Relaxed point defects in Pb2Ti3O8 (C2/m)

Each is one defect in a periodic cell, named by the atoms that it adds and removes. Nearby atoms may have rearranged, and its site needn't be the most stable one. Unless it was free, the lattice is the bulk crystal's, which may come from another functional.

One interstitial Mn atom (MnO40Pb10Ti15, charge +3, atomic moments summing to 3.9 μB), loosely relaxed in r2SCAN+rVV10:
66
Lattice="-7.8605 -2.9997 4.7954 2.5994 -2.9997 9.6758 -6.1068 8.9991 -0.0283" pbc="T T T"
Ti -6.102 8.971 0.028
O -1.19 1.538 0.539
O -5.781 2.952 1.893
O -5.744 6.008 2.23
Ti -7.002 4.561 2.403
Ti -7.003 7.44 2.412
O -8.26 5.992 2.581
O -2.088 3.007 2.705
O -2.117 0.05 2.949
Pb -3.984 3.029 4.015
Pb -10.143 5.986 3.979
O -6.697 -1.452 4.33
O -0.466 -1.385 4.341
O -6.704 1.467 4.303
O -6.549 4.287 4.288
Mn -7.876 0.003 4.821
Ti -7.901 3.034 4.787
Ti -1.68 -0.022 4.886
O -9.058 1.456 5.309
O -9.242 4.279 5.302
O -3.091 -1.326 5.36
O -3.047 1.376 5.39
O -3.031 4.613 5.38
Pb -11.716 3.016 5.634
Pb -5.604 5.939 5.634
Pb -5.092 0.027 5.712
O -7.513 3.014 6.734
O -7.502 -3.012 6.764
O -1.382 -0.009 6.785
O -7.432 0.006 7.036
O -7.515 5.972 7.027
Ti -2.665 -1.66 7.247
Ti -8.779 4.487 7.227
Ti -8.751 -1.466 7.336
Ti -8.656 1.429 7.326
Ti -2.63 1.662 7.272
O -3.938 -3.024 7.369
O -3.89 3.029 7.465
O -3.913 0.013 7.732
O -9.998 2.968 7.715
O -3.889 5.987 7.756
Pb -5.85 -3.022 8.795
Pb -0.202 -0.029 8.805
Pb -5.803 3.062 8.856
O -2.249 -1.373 9.128
O -8.372 4.388 9.112
O -8.259 -1.649 9.166
O -2.206 1.329 9.158
O -8.266 1.675 9.153
Ti -3.616 0.022 9.632
Ti -9.632 2.998 9.644
O -4.898 -1.348 10.147
O -10.998 4.325 10.135
O -4.83 1.386 10.177
O -4.852 4.715 10.202
Pb -1.311 -3.023 10.501
Pb -7.307 0.022 10.517
O -9.266 3.033 11.572
O -3.207 -3.005 11.813
O -9.216 0.027 11.948
Ti -4.502 -4.425 11.987
Ti -4.407 -1.535 11.98
Ti -10.484 1.51 12.062
O -5.726 -3.003 12.278
O -5.655 0.015 12.55
O -10.021 1.723 13.984

One interstitial Mn atom (MnO40Pb10Ti15, charge +1), loosely relaxed in r2SCAN+rVV10:
66
Lattice="-7.8605 -2.9997 4.7954 2.5994 -2.9997 9.6758 -6.1068 8.9991 -0.0283" pbc="T T T"
O -1.316 1.336 0.499
O -5.737 2.998 1.881
O -5.682 6.028 1.994
Ti -6.962 4.558 2.347
Ti -0.901 1.523 2.351
Ti -6.968 7.433 2.38
O -2.166 3.003 2.504
O -8.218 5.992 2.574
O -2.155 0.015 2.882
Pb -4.058 2.985 3.964
Pb -10.098 6.011 3.958
O -6.472 4.385 4.245
O -6.57 -1.66 4.25
O -0.445 -1.353 4.28
O -6.529 1.651 4.262
Ti -1.755 0.022 4.797
Ti -7.768 3.048 4.79
O -3.048 -1.371 5.341
O -9.108 1.656 5.287
O -9.138 4.378 5.308
O -3.123 1.356 5.362
O -3.151 4.616 5.36
Pb -5.617 -0.036 5.587
Pb -11.286 2.97 5.619
Pb -5.573 6.023 5.643
O -7.51 -3.004 6.708
O -1.406 0.026 6.75
O -7.477 3.024 6.722
O -7.482 -0.01 7.035
O -7.481 6.012 7.08
Ti -2.645 -1.532 7.207
Ti -8.753 1.387 7.189
Ti -2.686 1.537 7.224
Ti -8.746 4.602 7.236
Ti -2.69 4.414 7.27
O -3.908 -2.987 7.416
O -3.974 2.997 7.596
O -3.894 -0.024 7.72
O -10.007 2.999 7.679
O -3.899 5.979 7.726
Pb -5.805 -2.965 8.83
Pb -6.218 2.962 8.797
Pb 0.369 -0.017 8.86
O -8.354 -1.621 9.096
O -2.175 -1.302 9.135
O -8.387 1.611 9.092
O -8.356 4.338 9.108
O -2.297 1.497 9.182
Ti -3.49 -0.031 9.648
Ti -9.758 2.983 9.634
Mn -3.514 3.136 9.619
Ti -3.528 5.891 9.631
O -4.738 1.498 10.104
O -10.993 4.352 10.118
O -4.893 4.583 10.105
O -4.849 -1.3 10.165
Pb -1.263 -2.999 10.446
Pb -7.442 -0.022 10.439
O -9.277 3.003 11.523
O -9.289 -0.019 11.829
O -3.142 -2.993 11.857
Ti -4.414 -1.565 12.049
Ti -4.367 -4.462 12.092
O -5.661 -2.995 12.226
O -5.605 0.044 12.544
O -9.994 1.591 13.976

One interstitial Mn atom (MnO40Pb10Ti15, charge +5, atomic moments summing to 2 μB), loosely relaxed in r2SCAN+rVV10:
66
Lattice="-7.8605 -2.9997 4.7954 2.5994 -2.9997 9.6758 -6.1068 8.9991 -0.0283" pbc="T T T"
O -1.317 1.237 0.488
O -5.717 2.98 1.936
O -5.609 5.994 1.856
Ti -6.905 7.455 2.447
O -2.16 2.937 2.493
Ti -6.979 4.477 2.451
O -8.115 5.995 2.606
O -2.086 -0.09 2.89
Pb -4.053 2.938 3.926
Pb -10.032 6.049 3.93
O -6.481 -1.734 4.268
O -0.339 -1.38 4.291
O -6.585 1.604 4.306
O -6.481 4.374 4.278
Ti -7.833 -2.962 4.804
Ti -1.69 -0.046 4.834
Ti -7.743 2.997 4.823
O -9.228 1.701 5.285
O -9.205 4.358 5.326
O -2.968 -1.385 5.369
O -3.059 1.34 5.381
O -3.153 4.566 5.383
Pb -5.556 -0.06 5.633
Pb -11.117 3.026 5.603
Pb -5.508 5.987 5.724
O -7.464 -3.002 6.726
O -7.498 3.002 6.721
O -1.328 0.025 6.766
O -7.494 -0.027 6.984
O -7.453 5.988 7.114
Ti -8.728 -1.502 7.208
Ti -8.767 1.327 7.181
Ti -2.596 1.517 7.155
Ti -8.733 4.653 7.225
Ti -2.611 -1.529 7.259
O -3.877 -2.955 7.439
O -10.089 2.977 7.642
O -3.806 5.932 7.747
O -3.784 0.015 7.768
O -3.845 2.963 7.775
Pb -5.79 -2.968 8.838
Pb 0.344 -0.06 8.845
Pb -6.291 2.957 8.768
O -8.41 1.605 9.044
O -8.331 -1.636 9.083
O -8.389 4.298 9.096
O -2.109 -1.299 9.177
O -2.198 1.586 9.286
Ti -9.75 2.987 9.572
Ti -3.45 -0.079 9.712
Mn -3.447 2.978 9.663
O -4.631 1.542 10.098
O -10.973 4.318 10.149
O -4.639 4.415 10.081
O -4.798 -1.299 10.185
Pb -7.39 -0.012 10.418
Pb -1.245 -3.031 10.466
O -9.242 2.925 11.497
O -9.23 -0.021 11.791
O -3.115 -3.013 11.877
Ti -10.434 1.453 11.947
Ti -4.354 -4.472 12.06
Ti -4.381 -1.6 12.072
O -5.613 -3.041 12.244
O -5.596 0.057 12.544
O -10.074 1.381 14.048

One interstitial Mn atom (MnO40Pb10Ti15, charge +7, atomic moments summing to 3.8 μB), loosely relaxed in r2SCAN+rVV10:
66
Lattice="-7.8605 -2.9997 4.7954 2.5994 -2.9997 9.6758 -6.1068 8.9991 -0.0283" pbc="T T T"
O -1.573 1.207 0.421
O -5.808 3.081 1.85
O -5.824 6.022 1.818
Ti -0.896 1.51 2.374
Ti -7.089 7.457 2.426
O -2.116 3.043 2.522
Ti -7.066 4.538 2.453
O -8.301 5.967 2.577
O -2.301 -0.061 2.801
Pb -4.077 3.036 3.888
Pb -10.083 5.936 4.022
O -0.559 -1.363 4.206
O -6.474 4.447 4.207
O -6.639 -1.716 4.271
O -6.431 1.679 4.253
Ti -1.9 0.021 4.766
Ti -7.656 2.981 4.828
O -3.213 1.362 5.343
O -2.977 4.629 5.298
O -3.071 -1.394 5.372
O -9.026 1.703 5.354
O -8.992 4.359 5.418
Pb -5.541 -0.065 5.595
Pb -5.556 6.108 5.611
Pb -11.182 3.025 5.747
O -7.678 -3.063 6.606
O -1.424 0.092 6.698
O -7.22 3.01 6.795
O -7.494 -0.117 6.949
Ti -2.703 1.517 7.147
O -7.371 6.078 7.075
Ti -2.574 -1.519 7.214
Ti -8.676 1.339 7.182
Ti -8.598 4.646 7.217
O -3.754 -3.018 7.534
O -3.867 6.012 7.606
O -3.856 -0.048 7.718
O -9.804 3.009 7.739
O -4.073 2.966 7.753
Pb -5.706 -2.986 8.801
Pb 0.372 0.071 8.809
Pb -6.233 2.926 8.755
O -8.466 -1.663 9.012
O -8.011 1.646 9.094
O -2.091 -1.229 9.175
O -2.38 1.59 9.213
O -7.952 4.292 9.182
Ti 2.491 -2.942 9.554
Ti -3.508 -0.06 9.622
Ti -9.592 2.983 9.643
Mn -3.549 2.991 9.612
O -4.913 4.334 9.908
O -4.854 1.608 9.96
O -10.676 4.417 10.083
O -4.83 -1.305 10.153
Pb -1.205 -2.898 10.476
Pb -7.428 -0.162 10.474
O -9.208 2.899 11.597
O -9.373 -0.028 11.813
O -3.041 -2.963 11.894
Ti -4.331 -4.396 12.045
Ti -4.338 -1.529 12.047
Ti -10.455 1.516 11.957
O -5.574 -3.001 12.216
O -5.603 0.019 12.608
O -10.292 1.439 13.99

One interstitial Mn atom (MnO40Pb10Ti15, charge +2, atomic moments summing to 4.8 μB), relaxed in r2SCAN+rVV10:
66
Lattice="-7.8605 -2.9997 4.7954 2.5994 -2.9997 9.6758 -6.1068 8.9991 -0.0283" pbc="T T T"
Ti -6.105 8.941 0.009
O -1.272 1.41 0.553
O -5.756 2.995 1.894
O -5.739 6.009 2.238
Ti -6.998 4.566 2.407
Ti -7.007 7.435 2.406
Ti -0.91 1.541 2.471
O -8.266 5.992 2.573
O -2.145 3.004 2.652
O -2.14 0.007 2.949
Pb -4.028 3.023 4.02
Pb -10.15 5.984 3.976
O -6.621 -1.589 4.301
O -0.474 -1.382 4.347
O -6.621 1.593 4.29
O -6.558 4.341 4.292
Mn -7.873 0.001 4.824
Ti -7.898 3.059 4.805
Ti -1.689 -0.01 4.854
O -9.134 1.588 5.337
O -9.216 4.344 5.327
O -3.104 -1.339 5.372
O -3.088 1.355 5.379
O -3.057 4.626 5.367
Pb -11.713 3.016 5.633
Pb -5.59 5.972 5.641
Pb -5.108 0.008 5.711
O -7.51 3.035 6.744
O -7.508 -3.025 6.76
O -1.382 -0.007 6.781
O -7.493 -0.002 7.006
O -7.501 5.992 7.047
Ti -8.759 4.515 7.242
Ti -2.644 4.485 7.248
Ti -2.653 -1.628 7.258
Ti -8.744 1.445 7.274
Ti -2.641 1.632 7.261
O -3.922 -3.005 7.419
O -3.902 3.009 7.442
O -3.913 0.009 7.738
O -10.012 2.997 7.719
O -3.893 5.966 7.746
Pb -5.82 -3.018 8.838
Pb -0.184 -0.006 8.809
Pb -5.814 3.029 8.847
O -8.302 -1.643 9.149
O -2.208 -1.352 9.139
O -2.192 1.342 9.146
O -8.297 1.661 9.129
O -8.345 4.376 9.123
Ti -9.631 3.001 9.643
Ti -3.607 0.013 9.665
O -4.854 -1.354 10.166
O -4.824 1.384 10.17
O -10.966 4.341 10.157
O -4.847 4.66 10.196
Pb -1.269 -3.019 10.499
Pb -7.335 0.021 10.478
O -9.252 3.005 11.567
O -3.152 -3.001 11.868
O -9.233 0.007 11.896
Ti -4.414 -4.442 12.04
Ti -4.387 -1.54 12.05
O -5.664 -2.996 12.313
O -5.649 0.027 12.554
O -10.048 1.656 13.959

One interstitial Mn atom (MnO40Pb10Ti15, charge +4, atomic moments summing to 2.9 μB), loosely relaxed in r2SCAN+rVV10:
66
Lattice="-7.8605 -2.9997 4.7954 2.5994 -2.9997 9.6758 -6.1068 8.9991 -0.0283" pbc="T T T"
Ti -6.115 8.949 0.023
O -1.194 1.559 0.482
O -5.79 2.935 1.894
O -5.748 6.006 2.208
Ti -7.003 4.565 2.393
Ti -7 7.435 2.421
Ti -0.908 1.511 2.51
O -8.254 5.995 2.606
O -2.085 3.008 2.682
O -2.107 0.067 2.948
Pb -3.965 3.03 4.019
Pb -10.131 5.988 4.001
O -0.415 -1.353 4.33
O -6.54 4.285 4.282
O -6.685 -1.437 4.386
O -6.701 1.445 4.361
Mn -7.878 0.003 4.818
Ti -7.888 3.054 4.792
Ti -1.635 0.007 4.906
O -3.01 -1.32 5.34
O -9.071 1.441 5.252
O -9.235 4.276 5.3
O -2.98 1.402 5.384
O -3.012 4.616 5.382
Pb -5.054 0.039 5.644
Pb -11.729 3.011 5.607
Pb -5.588 5.945 5.641
O -7.464 0.022 6.709
O -7.528 3.012 6.731
O -7.514 -3 6.751
O -1.36 0.014 6.801
O -7.505 5.971 7.044
Ti -2.665 -1.649 7.237
Ti -8.762 4.513 7.218
O -3.93 -3.02 7.317
Ti -8.719 1.469 7.293
Ti -2.633 1.654 7.282
Ti -2.64 4.484 7.274
O -3.901 3.031 7.447
O -3.937 -0.009 7.716
O -10.007 2.95 7.706
O -3.873 5.988 7.759
Pb -5.849 -3.031 8.758
Pb -5.817 3.054 8.85
Pb -0.243 -0.034 8.875
O -8.199 -1.609 9.097
O -2.315 -1.399 9.136
O -8.264 1.651 9.098
O -8.39 4.384 9.11
O -2.287 1.323 9.179
Ti -3.661 -0.005 9.611
Ti -9.631 2.999 9.644
O -4.957 -1.39 10.217
O -4.882 1.354 10.188
O -10.998 4.349 10.189
O -4.862 4.717 10.207
Pb -1.331 -3.028 10.501
Pb -7.305 0.03 10.557
O -9.256 3.049 11.582
O -3.211 -3.005 11.837
Ti -4.437 -4.466 12.02
Ti -4.389 -1.51 12.009
O -9.223 0.021 11.998
O -5.693 -3.019 12.605
O -5.643 0.003 12.563
O -10.028 1.726 13.987

One interstitial Mn atom (MnO40Pb10Ti15, charge +6, atomic moments summing to 1.1 μB), loosely relaxed in r2SCAN+rVV10:
66
Lattice="-7.8605 -2.9997 4.7954 2.5994 -2.9997 9.6758 -6.1068 8.9991 -0.0283" pbc="T T T"
O -1.364 1.257 0.476
O -5.685 6.011 1.836
O -5.779 3.04 1.901
O -2.154 2.97 2.527
Ti -7.027 4.512 2.461
Ti -6.972 7.474 2.468
O -8.184 6.01 2.594
O -2.136 -0.065 2.885
Pb -4.082 2.989 3.912
Pb -10.064 6.043 3.955
O -6.534 -1.719 4.265
O -0.398 -1.371 4.278
O -6.585 1.636 4.29
O -6.513 4.414 4.262
Ti -1.748 0.001 4.826
Ti -7.748 3.005 4.814
O -9.209 1.719 5.31
O -3.009 -1.363 5.37
O -3.1 1.371 5.365
O -9.198 4.356 5.36
O -3.096 4.585 5.354
Pb -5.568 -0.043 5.613
Pb -11.153 3.041 5.653
Pb -5.529 6.018 5.704
O -7.531 -3.031 6.69
O -7.432 3.019 6.741
O -1.368 0.065 6.758
O -7.506 -0.039 6.963
O -7.456 6.028 7.086
Ti -8.737 -1.498 7.196
Ti -2.626 -1.505 7.241
Ti -8.756 1.331 7.182
Ti -2.642 1.531 7.152
Ti -8.715 4.672 7.227
O -3.862 -2.959 7.475
O -3.833 0.029 7.745
O -10.04 2.982 7.671
O -3.832 5.956 7.712
O -3.929 2.982 7.775
Pb -5.803 -2.959 8.823
Pb 0.331 -0.026 8.831
Pb -6.317 2.973 8.759
O -8.353 -1.636 9.067
O -8.274 1.645 9.051
O -8.264 4.279 9.099
O -2.143 -1.261 9.168
O -2.261 1.607 9.284
Ti -9.724 2.999 9.595
Mn -3.509 3 9.644
Ti -3.483 -0.066 9.672
O -4.74 1.6 10.036
O -4.752 4.392 10.007
O -10.89 4.364 10.12
O -4.834 -1.281 10.172
Pb -1.24 -2.984 10.483
Pb -7.406 -0.049 10.46
O -9.241 2.929 11.526
O -9.287 -0.011 11.82
O -3.131 -2.977 11.893
Ti -10.444 1.491 11.95
Ti -4.36 -4.428 12.057
Ti -4.409 -1.569 12.054
O -5.635 -3.023 12.223
O -5.629 0.067 12.562
O -10.133 1.398 14.05
Ti -5.283 -5.936 14.441

One interstitial Mn atom (MnO40Pb10Ti15, charge +5, atomic moments summing to 2 μB), loosely relaxed in HSE06:
66
Lattice="-7.8605 -2.9997 4.7954 2.5994 -2.9997 9.6758 -6.1068 8.9991 -0.0283" pbc="T T T"
O -1.303 1.22 0.497
O -5.722 2.976 1.936
O -5.614 5.991 1.865
Ti -0.869 1.488 2.415
Ti -6.979 4.477 2.448
O -2.148 2.932 2.512
Ti -6.901 7.45 2.454
O -8.096 5.993 2.616
O -2.07 -0.096 2.9
Pb -4.021 2.927 3.939
Pb -10.002 6.068 3.937
O -6.497 -1.734 4.267
O -0.344 -1.38 4.288
O -6.625 1.604 4.302
O -6.508 4.365 4.278
Ti -7.83 -2.97 4.808
Ti -1.684 -0.044 4.839
Ti -7.76 2.994 4.81
O -9.261 1.699 5.288
O -9.237 4.359 5.327
O -2.957 -1.374 5.379
O -3.042 1.344 5.395
O -3.132 4.569 5.391
Pb -5.598 -0.056 5.613
Pb -11.116 3.024 5.625
Pb -5.539 5.99 5.715
O -7.473 -3.003 6.727
O -7.512 3.001 6.702
O -1.328 0.031 6.764
O -7.519 -0.023 6.965
O -7.476 5.983 7.091
Ti -8.777 1.328 7.181
Ti -2.591 1.516 7.154
Ti -8.738 4.652 7.22
Ti -2.617 -1.518 7.254
O -3.859 -2.948 7.453
O -10.1 2.977 7.65
O -3.765 0.018 7.775
O -3.828 2.964 7.781
O -3.79 5.93 7.753
Pb -6.288 2.956 8.735
Pb 0.373 -0.077 8.847
Pb -5.766 -2.963 8.855
O -8.405 1.612 9.025
O -8.336 -1.64 9.075
O -8.384 4.3 9.077
O -2.112 -1.296 9.174
O -2.188 1.596 9.296
Ti -9.743 2.994 9.574
Ti -3.436 -0.074 9.715
Mn -3.443 2.976 9.671
O -4.613 1.548 10.099
O -4.62 4.403 10.085
O -4.773 -1.291 10.188
O -10.952 4.317 10.152
Pb -7.423 -0.006 10.4
Pb -1.276 -3.033 10.463
O -9.251 2.924 11.488
O -9.243 -0.016 11.782
O -3.129 -3.013 11.877
Ti -10.432 1.457 11.95
Ti -4.36 -4.47 12.065
Ti -4.383 -1.604 12.063
O -5.601 -3.043 12.236
O -5.588 0.065 12.541
O -10.066 1.369 14.06

One interstitial Mn atom (MnO40Pb10Ti15, charge +4, atomic moments summing to 3 μB), loosely relaxed in HSE06:
66
Lattice="-7.8605 -2.9997 4.7954 2.5994 -2.9997 9.6758 -6.1068 8.9991 -0.0283" pbc="T T T"
Ti -6.112 8.956 0.025
O -1.181 1.565 0.486
O -5.801 2.929 1.89
O -5.766 6.005 2.21
Ti -7.005 4.561 2.397
Ti -6.997 7.439 2.417
Ti -0.899 1.508 2.512
O -8.236 5.995 2.604
O -2.061 3.005 2.695
O -2.094 0.073 2.953
Pb -3.917 3.019 4.029
Pb -10.096 5.987 4.014
O -0.435 -1.352 4.326
O -6.557 4.28 4.28
O -6.695 -1.429 4.381
O -6.715 1.438 4.357
Mn -7.877 0.001 4.819
Ti -7.891 3.046 4.789
Ti -1.643 0.002 4.907
O -3.019 -1.32 5.349
O -9.06 1.431 5.258
O -9.225 4.266 5.305
O -2.988 1.396 5.392
O -3.002 4.622 5.388
Pb -11.769 3.017 5.6
Pb -5.626 5.951 5.633
Pb -5.053 0.04 5.669
O -7.469 0.021 6.708
O -7.541 3.015 6.729
O -7.516 -3.002 6.75
O -1.359 0.009 6.79
O -7.525 5.969 7.035
Ti -2.67 -1.65 7.239
Ti -8.761 4.509 7.22
O -3.916 -3.019 7.332
Ti -8.714 1.466 7.298
Ti -2.627 1.648 7.279
Ti -2.642 4.499 7.272
O -3.874 3.032 7.456
O -3.937 -0.01 7.729
O -9.997 2.942 7.711
O -3.866 5.989 7.762
Pb -5.826 -3.028 8.767
Pb -0.242 -0.041 8.847
Pb -5.776 3.054 8.858
O -8.208 -1.618 9.094
O -2.308 -1.394 9.126
O -8.267 1.656 9.092
O -8.4 4.38 9.103
O -2.278 1.322 9.17
Ti -3.653 -0.003 9.613
Ti -9.631 3.001 9.644
O -4.95 -1.381 10.22
O -4.862 1.352 10.191
O -10.996 4.346 10.194
O -4.846 4.723 10.211
Pb -1.378 -3.017 10.489
Pb -7.331 0.027 10.545
O -9.263 3.06 11.576
O -3.235 -3.002 11.825
Ti -4.443 -4.465 12.016
Ti -4.396 -1.505 12.007
O -9.246 0.023 11.982
O -5.687 -3.019 12.606
O -5.641 0.005 12.563
O -10.038 1.735 13.981

One interstitial Mn atom (MnO40Pb10Ti15, charge +3, atomic moments summing to 3.9 μB), relaxed in HSE06:
66
Lattice="-7.8605 -2.9997 4.7954 2.5994 -2.9997 9.6758 -6.1068 8.9991 -0.0283" pbc="T T T"
Ti 0.014 -0.019 0.059
O -1.174 1.543 0.547
O -5.789 2.953 1.885
O -5.76 6.008 2.233
Ti -7.001 4.558 2.405
Ti -7.002 7.442 2.408
O -8.243 5.992 2.579
O -2.077 3.002 2.714
O -2.107 0.049 2.957
Pb -3.948 3.027 4.033
Pb -10.113 5.977 3.986
O -6.706 -1.442 4.325
O -0.487 -1.386 4.341
O -6.722 1.46 4.295
O -6.572 4.282 4.283
Mn -7.877 0.001 4.82
Ti -7.91 3.022 4.784
Ti -1.681 -0.022 4.88
O -9.05 1.445 5.314
O -9.237 4.267 5.307
O -3.098 -1.327 5.369
O -3.053 1.376 5.398
O -3.02 4.617 5.388
Pb -11.75 3.023 5.623
Pb -5.636 5.937 5.621
Pb -5.068 0.038 5.732
O -7.53 3.017 6.731
O -7.507 -3.014 6.763
O -1.385 -0.011 6.776
O -7.45 0.004 7.044
O -7.532 5.972 7.013
Ti -2.67 -1.663 7.25
Ti -8.778 4.482 7.228
Ti -8.745 -1.461 7.335
Ti -8.658 1.425 7.327
Ti -2.627 1.664 7.27
O -3.927 -3.023 7.38
O -3.871 3.029 7.476
O -3.91 0.014 7.743
O -9.992 2.967 7.721
O -3.873 5.985 7.76
Pb -5.821 -3.027 8.806
Pb -0.227 -0.034 8.787
Pb -5.766 3.063 8.868
O -2.243 -1.374 9.121
O -2.198 1.329 9.15
O -8.275 1.677 9.142
O -8.381 4.384 9.103
O -8.269 -1.654 9.164
Ti -3.616 0.024 9.639
Ti -9.63 3 9.643
O -10.986 4.325 10.144
O -4.887 -1.344 10.15
O -4.812 1.387 10.177
O -4.832 4.72 10.207
Pb -1.347 -3.023 10.487
Pb -7.335 0.028 10.509
O -9.271 3.034 11.565
O -3.219 -3 11.806
O -9.23 0.025 11.934
Ti -4.498 -4.423 11.987
Ti -4.412 -1.538 11.98
Ti -10.485 1.518 12.059
O -5.707 -3.002 12.271
O -5.65 0.017 12.551
O -10.027 1.734 13.979

One interstitial Mn atom (MnO40Pb10Ti15, charge +2, atomic moments summing to 4.8 μB), loosely relaxed in HSE06:
66
Lattice="-7.8605 -2.9997 4.7954 2.5994 -2.9997 9.6758 -6.1068 8.9991 -0.0283" pbc="T T T"
Ti -6.092 8.942 0.015
O -1.271 1.384 0.565
O -5.762 2.995 1.887
O -5.755 6.006 2.244
Ti -7.005 4.563 2.415
Ti -7.001 7.438 2.398
Ti -0.921 1.539 2.457
O -8.251 5.995 2.567
O -2.142 3 2.655
O -2.135 0.008 2.956
Pb -4.006 3.023 4.033
Pb -10.126 5.987 3.985
O -6.617 -1.61 4.288
O -0.494 -1.381 4.346
O -6.623 1.619 4.277
O -6.582 4.355 4.288
Mn -7.873 0.001 4.821
Ti -1.686 -0.011 4.848
Ti -7.911 3.059 4.799
O -9.139 1.61 5.349
O -9.209 4.35 5.335
O -3.116 -1.333 5.385
O -3.098 1.348 5.388
O -3.053 4.632 5.374
Pb -11.738 3.016 5.627
Pb -5.631 5.974 5.634
Pb -5.098 0.011 5.723
O -7.525 3.037 6.74
O -7.511 -3.029 6.759
O -1.384 -0.005 6.774
O -7.521 -0.003 7.003
O -7.518 5.993 7.041
Ti -8.754 4.505 7.243
Ti -2.649 4.497 7.248
Ti -2.659 -1.635 7.259
Ti -8.749 1.44 7.271
Ti -2.634 1.636 7.261
O -3.907 -3.003 7.436
O -3.883 3.007 7.45
O -3.91 0.007 7.745
O -10.007 2.999 7.726
O -3.879 5.965 7.75
Pb -0.192 -0.012 8.797
Pb -5.784 -3.015 8.855
Pb -5.773 3.027 8.854
O -8.325 -1.646 9.143
O -2.198 -1.345 9.131
O -2.179 1.335 9.134
O -8.315 1.658 9.12
O -8.349 4.369 9.117
Ti -9.631 3.001 9.643
Ti -3.61 0.013 9.672
O -4.83 -1.352 10.171
O -4.805 1.382 10.171
O -10.948 4.344 10.166
O -4.824 4.648 10.2
Pb -1.289 -3.018 10.486
Pb -7.372 0.016 10.459
O -9.256 3.003 11.56
O -3.155 -2.998 11.865
O -9.248 0.005 11.88
Ti -4.409 -4.438 12.043
Ti -4.375 -1.537 12.062
O -5.637 -2.995 12.313
O -5.647 0.031 12.554
O -10.054 1.651 13.951

One interstitial Mn atom (MnO40Pb10Ti15, charge +1), loosely relaxed in HSE06:
66
Lattice="-7.8605 -2.9997 4.7954 2.5994 -2.9997 9.6758 -6.1068 8.9991 -0.0283" pbc="T T T"
O -1.301 1.346 0.509
O -5.741 3.003 1.879
O -5.703 6.025 2.032
Ti -6.973 4.547 2.34
Ti -0.905 1.516 2.357
Ti -6.963 7.434 2.38
O -2.149 3.003 2.529
O -8.206 5.992 2.564
O -2.147 0.018 2.892
Pb -4.027 2.98 3.991
Pb -10.065 6.014 3.966
O -6.588 -1.651 4.247
O -6.505 4.381 4.243
O -0.464 -1.355 4.272
O -6.555 1.648 4.26
Ti -1.76 0.026 4.798
Ti -7.783 3.04 4.788
O -3.043 -1.369 5.346
O -9.126 1.658 5.299
O -9.144 4.373 5.312
O -3.102 1.358 5.364
O -3.12 4.621 5.361
Pb -5.649 -0.025 5.578
Pb -11.324 2.974 5.624
Pb -5.619 6.024 5.62
O -7.516 -3.01 6.702
O -1.407 0.024 6.74
O -7.485 3.018 6.714
O -7.504 -0.009 7.029
O -7.501 6.009 7.063
Ti -2.642 -1.52 7.205
Ti -8.755 1.393 7.194
Ti -2.676 1.537 7.229
Ti -8.744 4.593 7.231
Ti -2.69 4.414 7.27
O -3.884 -2.988 7.417
O -3.956 2.996 7.55
O -3.882 -0.015 7.727
O -10.005 3 7.686
O -3.895 5.973 7.732
Pb -5.762 -2.965 8.844
Pb -6.179 2.96 8.79
Pb 0.392 -0.017 8.866
O -8.357 -1.626 9.091
O -2.196 -1.315 9.128
O -8.374 1.62 9.086
O -8.347 4.342 9.098
O -2.282 1.468 9.163
Ti -9.742 2.988 9.635
Mn -3.514 3.121 9.611
Ti -3.534 5.9 9.632
Ti -3.487 -0.028 9.651
O -4.746 1.472 10.115
O -10.967 4.354 10.123
O -4.877 4.6 10.12
O -4.829 -1.314 10.17
Pb -1.295 -2.988 10.446
Pb -7.462 -0.02 10.428
O -9.285 3.009 11.517
O -9.296 -0.013 11.833
O -3.156 -2.995 11.864
Ti -4.415 -1.561 12.045
Ti -4.365 -4.462 12.095
O -5.645 -2.992 12.226
O -5.605 0.04 12.55
O -10.012 1.61 13.959

One interstitial Mn atom (MnO40Pb10Ti15, charge +7, atomic moments summing to 3.9 μB), relaxed in HSE06:
66
Lattice="-7.8605 -2.9997 4.7954 2.5994 -2.9997 9.6758 -6.1068 8.9991 -0.0283" pbc="T T T"
O -1.597 1.196 0.412
O -5.817 3.087 1.846
O -5.842 6.025 1.801
Ti -0.911 1.508 2.369
Ti -7.099 7.46 2.427
O -2.11 3.055 2.533
Ti -7.06 4.541 2.462
O -8.287 5.96 2.593
O -2.311 -0.066 2.801
Pb -4.057 3.04 3.902
Pb -10.055 5.93 4.029
O -0.573 -1.357 4.191
O -6.479 4.447 4.206
O -6.674 -1.717 4.27
O -6.44 1.674 4.256
Ti -1.914 0.023 4.761
Ti -7.646 2.976 4.826
O -3.214 1.356 5.348
O -2.953 4.643 5.296
O -3.059 -1.399 5.381
O -9.013 1.709 5.373
O -8.98 4.356 5.439
Pb -5.555 -0.085 5.591
Pb -5.567 6.122 5.604
Pb -11.177 3.031 5.767
O -7.711 -3.062 6.593
O -1.439 0.093 6.687
O -7.205 3.01 6.816
O -7.51 -0.129 6.939
Ti -2.711 1.512 7.142
O -7.375 6.085 7.061
Ti -2.573 -1.52 7.206
Ti -8.674 1.33 7.186
Ti -8.586 4.653 7.217
O -3.739 -3.021 7.543
O -3.861 6.016 7.605
O -3.837 -0.058 7.728
O -4.083 2.96 7.745
O -9.779 3.016 7.755
Pb -5.673 -2.984 8.823
Pb 0.394 0.07 8.811
Pb -6.236 2.932 8.751
O -8.497 -1.659 8.996
O -7.974 1.663 9.084
O -2.092 -1.239 9.186
O -2.393 1.6 9.21
O -7.908 4.298 9.183
Ti 2.47 -2.946 9.545
Ti -3.493 -0.059 9.623
Mn -3.579 2.991 9.595
Ti -9.578 2.986 9.653
O -4.871 1.613 9.944
O -4.944 4.317 9.887
O -10.648 4.414 10.09
O -4.8 -1.306 10.159
Pb -1.222 -2.892 10.473
Pb -7.446 -0.171 10.478
O -9.212 2.893 11.6
O -9.404 -0.028 11.796
O -3.044 -2.963 11.88
Ti -4.331 -1.524 12.048
Ti -10.455 1.526 11.955
Ti -4.33 -4.397 12.051
O -5.549 -3 12.214
O -5.584 0.017 12.623
O -10.317 1.438 13.981
